Relaxed crystal structures

NaAgMnI4 (I-4), relaxed in r2SCAN+rVV10:
{"group": "I-4", "cell": {"a": 6.69, "c": 11.908}, "sites": [["Na", "2a", 0, 0, 0], ["Ag", "2c", 0, 0.5, 0.25], ["Mn", "2b", 0, 0, 0.5], ["I", "8g", 0.2152, 0.2412, 0.6353]]}

Na2MnCl4 (Pbam), relaxed in r2SCAN+rVV10:
{"group": "Pbam", "cell": {"a": 6.866, "b": 11.765, "c": 3.805}, "sites": [["Mn", "2a", 0, 0, 0], ["Na", "4h", 0.0862, 0.3199, 0.5], ["Cl", "4h", 0.2413, 0.0447, 0.5], ["Cl", "4g", 0.3781, 0.3015, 0]]}

Tl2MnO4 (Fddd), relaxed in r2SCAN+rVV10:
{"group": "Fddd", "origin": 2, "cell": {"a": 6.928, "b": 13.867, "c": 10.084}, "sites": [["Mn", "8a", 0.125, 0.125, 0.125], ["Tl", "16g", 0.375, 0.375, 0.2035], ["O", "32h", -0.0115, 0.0591, 0.2241]]}

LiMnVO4 (Cmcm), relaxed in r2SCAN+rVV10:
{"group": "Cmcm", "cell": {"a": 5.737, "b": 8.594, "c": 6.245}, "sites": [["Mn", "4a", 0, 0, 0], ["V", "4c", 0, 0.3552, 0.25], ["Li", "4c", 0, 0.6628, 0.25], ["O", "8f", 0, 0.2417, 0.028], ["O", "8g", 0.2391, 0.4812, 0.25]]}

Tl2MnO4 (C2/m), relaxed in r2SCAN+rVV10:
{"group": "C2/m", "cell": {"a": 12.336, "b": 5.669, "c": 6.929, "beta": 109.57}, "sites": [["Mn", "4i", 0.1525, 0, 0.2107], ["Tl", "4i", 0.5016, 0, 0.253], ["Tl", "4i", 0.8187, 0, 0.2714], ["O", "4i", 0.2833, 0, 0.3801], ["O", "4i", 0.058, 0, 0.3307], ["O", "8j", 0.1362, 0.24, 0.0689]]}

Tl2MnO4 (P-3m1), relaxed in r2SCAN+rVV10:
{"group": "P-3m1", "cell": {"a": 5.806, "c": 7.563}, "sites": [["Tl", "1a", 0, 0, 0], ["Tl", "1b", 0, 0, 0.5], ["Tl", "2d", "1/3", "2/3", 0.8113], ["Mn", "2d", "1/3", "2/3", 0.2667], ["O", "2d", "1/3", "2/3", 0.4818], ["O", "6i", 0.1723, 0.8277, 0.1935]]}

Tl2MnO4 (C2/m), relaxed in r2SCAN+rVV10:
{"group": "C2/m", "cell": {"a": 9.546, "b": 5.848, "c": 8.07, "beta": 90.23}, "sites": [["Tl", "2a", 0, 1, 0], ["Tl", "2c", 0, 1, 0.5], ["Tl", "4i", 0.311, 1, 0.2164], ["Mn", "4i", 0.3505, 1, 0.6963], ["O", "4i", 0.2424, 1, 0.5316], ["O", "4i", 0.2588, 1, 0.8679], ["O", "8j", 0.0411, 0.2648, 0.3008]]}

Mg3Mn2Cr2Se7 (Immm), relaxed in r2SCAN+rVV10:
{"group": "Immm", "cell": {"a": 3.818, "b": 5.409, "c": 26.689}, "sites": [["Mg", "2a", 0, 0, 0], ["Cr", "4i", 0, 0, 0.1418], ["Mg", "4i", 0, 0, 0.2854], ["Mn", "4i", 0, 0, 0.4273], ["Se", "2d", 0.5, 0, 0.5], ["Se", "4j", 0.5, 0, 0.3567], ["Se", "4j", 0.5, 0, 0.2117], ["Se", "4j", 0.5, 0, 0.0728]]}

Mg3Mn2Cr2Se7 (C2/m), relaxed in r2SCAN+rVV10:
{"group": "C2/m", "cell": {"a": 16.534, "b": 3.831, "c": 9.354, "beta": 111.66}, "sites": [["Mg", "2a", 0, 0, 0], ["Mg", "4i", 0.1431, 0, 0.4286], ["Cr", "4i", 0.2833, 0, 0.8586], ["Mn", "4i", 0.4266, 0, 0.2849], ["Se", "2c", 0, 0, 0.5], ["Se", "4i", 0.1438, 0, 0.9294], ["Se", "4i", 0.2853, 0, 0.354], ["Se", "4i", 0.4267, 0, 0.7878]]}

TlLaMnO4 (P4/nmm), relaxed in r2SCAN+rVV10:
{"group": "P4/nmm", "origin": 2, "cell": {"a": 3.726, "c": 14.286}, "sites": [["La", "2c", 0.25, 0.25, 0.8988], ["Tl", "2c", 0.25, 0.25, 0.5923], ["Mn", "2c", 0.25, 0.25, 0.2389], ["O", "2c", 0.25, 0.25, 0.0696], ["O", "2c", 0.25, 0.25, 0.3594], ["O", "4f", 0.75, 0.25, 0.2161]]}

TlLaMnO4 (P4/nmm), relaxed in r2SCAN:
{"group": "P4/nmm", "origin": 2, "cell": {"a": 3.852, "c": 14.218}, "sites": [["La", "2c", 0.25, 0.25, 0.9061], ["Tl", "2c", 0.25, 0.25, 0.5973], ["Mn", "2c", 0.25, 0.25, 0.2493], ["O", "2a", 0.75, 0.25, 0], ["O", "2c", 0.25, 0.25, 0.369], ["O", "4f", 0.75, 0.25, 0.2218]]}

SrPbMnO4 (C2/m), relaxed in r2SCAN+rVV10:
{"group": "C2/m", "cell": {"a": 5.37, "b": 5.329, "c": 12.686, "beta": 93.07}, "sites": [["Sr", "4i", 0.2355, 0, 0.8956], ["Pb", "4i", 0.2473, 0, 0.603], ["Mn", "4i", 0.2778, 0, 0.2439], ["O", "4i", 0.2608, 0, 0.0919], ["O", "4i", 0.3122, 0, 0.395], ["O", "8j", 0.0362, 0.2525, 0.2452]]}

SrPbMnO4 (P4/mbm), relaxed in r2SCAN+rVV10:
{"group": "P4/mbm", "cell": {"a": 5.325, "c": 12.721}, "sites": [["Sr", "4e", 0, 0, 0.3561], ["Pb", "4f", 0, 0.5, 0.1501], ["Mn", "2a", 0, 0, 0], ["Mn", "2c", 0, 0.5, 0.5], ["O", "4e", 0, 0, 0.1516], ["O", "4f", 0, 0.5, 0.3478], ["O", "4g", 0.2165, 0.7165, 0], ["O", "4h", 0.25, 0.75, 0.5]]}

SrPbMnO4 (I4mm), relaxed in r2SCAN+rVV10:
{"group": "I4mm", "cell": {"a": 3.777, "c": 12.62}, "sites": [["Sr", "2a", 0, 0, 0], ["Pb", "2a", 0, 0, 0.2927], ["Mn", "2a", 0, 0, 0.6449], ["O", "2a", 0, 0, 0.493], ["O", "2a", 0, 0, 0.7988], ["O", "4b", 0, 0.5, 0.1444]]}

CaPbMnO4 (Aea2), relaxed in r2SCAN:
{"group": "Aea2", "cell": {"a": 5.253, "b": 5.255, "c": 12.602}, "sites": [["Mn", "4a", 0, 0, 0], ["Ca", "4a", 0, 0, 0.3569], ["Pb", "4a", 0, 0, 0.6539], ["O", "4a", 0, 0, 0.1585], ["O", "4a", 0, 0, 0.8492], ["O", "8b", 0.2909, 0.2092, 0.9972]]}

BaPbMnO4 (I4mm), relaxed in r2SCAN:
{"group": "I4mm", "cell": {"a": 3.853, "c": 13.333}, "sites": [["Mn", "2a", 0, 0, 0], ["Ba", "2a", 0, 0, 0.3459], ["Pb", "2a", 0, 0, 0.6316], ["O", "2a", 0, 0, 0.144], ["O", "2a", 0, 0, 0.8595], ["O", "4b", 0, 0.5, 0.0043]]}
